Relaxed structures: Fm-3m Ag(111) on Fd-3m La2Hf2O7(110)

11 cells of Ag(111) on 1 of La2Hf2O7(110), with [2-31] along [1-10]; the film is strained by +4.6% and −1.9% in the plane and −0.8% along its normal. The learned potential PET-MAD placed the film on the substrate, for up to three pairs of terminations. DFT then relaxed up to 6 Å on each side of the interface, with the rest of the substrate held and the rest of the film rigid, and the same atoms of each slab alone.

The interface (Ag55Hf20La20O70), relaxed in r2SCAN+rVV10:
165
Lattice="7.5917 0 0 0 10.7363 0 0 0 44.8" pbc="T T F"
O 1.687 8.109 6.96
O 5.905 8.106 6.964
La 3.79 9.571 7.169
Hf 7.59 9.229 7.303
O 1.476 0.012 7.52
O 6.118 0.011 7.519
O 3.797 0.723 8.798
La 1.924 6.697 8.931
La 5.668 6.697 8.93
O 3.796 5.185 9.04
O 3.793 8.301 8.986
Hf 1.805 1.203 9.121
Hf 5.788 1.2 9.121
O 0 2.124 9.051
O 0.001 5.505 9.068
O 0.002 8.545 9.115
O 2.256 2.701 10.486
O 5.335 2.703 10.483
O 1.581 10.7 10.623
O 6.01 10.699 10.625
La 7.59 4.045 10.786
Hf 3.795 4.097 10.811
Hf 0 9.323 11.013
La 3.795 9.255 11.027
O 2.236 5.364 11.308
O 5.355 5.362 11.31
O 1.579 8.074 11.299
O 6.014 8.072 11.296
O 3.796 0 12.832
La 1.898 1.342 12.832
La 5.694 1.342 12.832
O 0 2.684 12.832
O 3.796 3.165 12.832
O 0 5.849 12.832
Hf 1.898 6.71 12.832
Hf 5.694 6.71 12.832
O 3.796 7.572 12.832
O 0 10.256 12.832
O 2.238 5.368 14.39
O 5.354 5.368 14.39
O 1.558 8.052 14.39
O 6.034 8.052 14.39
La 0 4.026 14.73
Hf 3.796 4.026 14.73
Hf 0 9.394 14.73
La 3.796 9.394 14.73
O 1.558 0 15.07
O 6.034 0 15.07
O 2.238 2.684 15.07
O 5.354 2.684 15.07
O 3.796 0.481 16.628
Hf 1.898 1.342 16.628
Hf 5.694 1.342 16.628
O 0 2.203 16.628
O 3.796 4.887 16.628
O 0 5.368 16.628
La 1.898 6.71 16.628
La 5.694 6.71 16.628
O 3.796 8.052 16.628
O 0 8.533 16.628
O 1.558 0 18.186
O 6.034 0 18.186
O 2.238 2.684 18.186
O 5.354 2.684 18.186
La 0 4.026 18.526
Hf 3.796 4.026 18.526
Hf 0 9.394 18.526
La 3.796 9.394 18.526
O 2.238 5.368 18.866
O 5.354 5.368 18.866
O 1.558 8.052 18.866
O 6.034 8.052 18.866
O 3.796 0.024 20.419
La 1.926 1.425 20.417
La 5.665 1.427 20.413
O 0.001 5.865 20.388
Hf 1.886 6.667 20.416
Hf 5.707 6.665 20.418
O 3.796 7.562 20.416
O 0.006 10.278 20.428
O 0.001 2.721 20.465
O 3.795 3.193 20.453
O 6.035 8.058 21.944
O 2.23 5.358 21.964
O 5.37 5.36 21.97
O 1.562 8.054 21.959
La 3.807 9.234 22.191
Hf 0 9.333 22.239
La 7.589 4.044 22.501
Hf 3.8 4.116 22.474
O 5.99 10.711 22.637
O 2.246 2.718 22.747
O 5.349 2.717 22.735
O 1.598 10.708 22.654
Hf 1.807 1.248 24.121
Hf 5.781 1.244 24.111
O 7.588 2.152 24.209
O 3.802 5.167 24.23
O 0.005 5.506 24.222
O 3.827 8.256 24.243
O 7.567 8.544 24.163
La 1.933 6.697 24.312
La 5.678 6.692 24.359
O 3.794 0.85 24.484
O 1.48 0.007 25.702
O 6.109 10.722 25.667
Hf 0.011 9.285 25.976
La 3.799 9.679 26.028
O 1.7 8.094 26.28
O 5.942 8.091 26.408
Ag 5.847 1.062 28.501
Ag 0.33 3.034 28.511
Ag 5.17 3.96 28.507
Ag 2.433 4.921 28.506
Ag 7.262 5.872 28.54
Ag 1.746 7.865 28.546
Ag 0.991 0.129 28.579
Ag 3.09 2.044 28.554
Ag 4.502 6.844 28.554
Ag 6.464 8.872 28.684
Ag 3.725 9.95 28.954
Ag 7.531 1.432 30.87
Ag 4.795 2.35 30.873
Ag 2.022 3.359 30.882
Ag 6.859 4.296 30.881
Ag 4.118 5.243 30.873
Ag 1.353 6.237 30.858
Ag 6.208 7.189 30.9
Ag 3.455 8.12 30.925
Ag 0.71 9.165 30.857
Ag 2.643 0.518 30.995
Ag 5.551 10.185 30.973
Ag 4.454 0.727 33.219
Ag 1.694 1.703 33.219
Ag 6.525 2.679 33.219
Ag 3.764 3.655 33.219
Ag 1.004 4.631 33.219
Ag 5.835 5.607 33.219
Ag 3.074 6.583 33.219
Ag 0.313 7.559 33.219
Ag 5.144 8.535 33.219
Ag 2.384 9.511 33.219
Ag 7.215 10.487 33.219
Ag 1.311 0.06 35.529
Ag 6.142 1.036 35.529
Ag 3.381 2.012 35.529
Ag 0.621 2.988 35.529
Ag 5.452 3.964 35.529
Ag 2.691 4.94 35.529
Ag 7.522 5.916 35.529
Ag 4.762 6.892 35.529
Ag 2.001 7.868 35.529
Ag 6.832 8.844 35.529
Ag 4.072 9.82 35.529
Ag 2.988 0.364 37.856
Ag 0.228 1.34 37.856
Ag 5.059 2.316 37.856
Ag 2.298 3.292 37.856
Ag 7.129 4.268 37.856
Ag 4.369 5.244 37.856
Ag 1.608 6.22 37.856
Ag 6.439 7.196 37.856
Ag 3.678 8.172 37.856
Ag 0.918 9.148 37.856
Ag 5.749 10.124 37.856

The strained slab of Fm-3m Ag(111) alone (Ag55), relaxed in r2SCAN+rVV10:
55
Lattice="7.5917 0 0 0 10.7363 0 0 0 22.4" pbc="T T F"
Ag 1.043 0.117 6.56
Ag 5.875 1.091 6.561
Ag 3.115 2.068 6.56
Ag 0.353 3.045 6.56
Ag 5.184 4.022 6.561
Ag 2.423 4.998 6.559
Ag 7.255 5.973 6.56
Ag 4.496 6.949 6.559
Ag 1.734 7.925 6.56
Ag 6.562 8.902 6.56
Ag 3.803 9.879 6.561
Ag 2.725 0.424 8.889
Ag 7.556 1.398 8.889
Ag 4.796 2.374 8.887
Ag 2.035 3.351 8.888
Ag 6.866 4.326 8.889
Ag 4.105 5.302 8.888
Ag 1.344 6.279 8.888
Ag 6.176 7.255 8.889
Ag 3.416 8.231 8.887
Ag 0.654 9.206 8.887
Ag 5.486 10.182 8.889
Ag 4.411 0.729 11.205
Ag 1.651 1.705 11.205
Ag 6.482 2.681 11.205
Ag 3.721 3.657 11.205
Ag 0.961 4.633 11.205
Ag 5.792 5.609 11.205
Ag 3.031 6.585 11.205
Ag 0.27 7.561 11.205
Ag 5.101 8.537 11.205
Ag 2.341 9.513 11.205
Ag 7.172 10.489 11.205
Ag 1.268 0.061 13.515
Ag 6.099 1.037 13.515
Ag 3.338 2.014 13.515
Ag 0.578 2.99 13.515
Ag 5.409 3.966 13.515
Ag 2.648 4.942 13.515
Ag 7.479 5.918 13.515
Ag 4.719 6.894 13.515
Ag 1.958 7.87 13.515
Ag 6.789 8.846 13.515
Ag 4.029 9.822 13.515
Ag 2.945 0.366 15.841
Ag 0.184 1.342 15.841
Ag 5.016 2.318 15.841
Ag 2.255 3.294 15.841
Ag 7.086 4.27 15.841
Ag 4.325 5.246 15.841
Ag 1.565 6.222 15.841
Ag 6.396 7.198 15.841
Ag 3.635 8.174 15.841
Ag 0.875 9.15 15.841
Ag 5.706 10.126 15.841
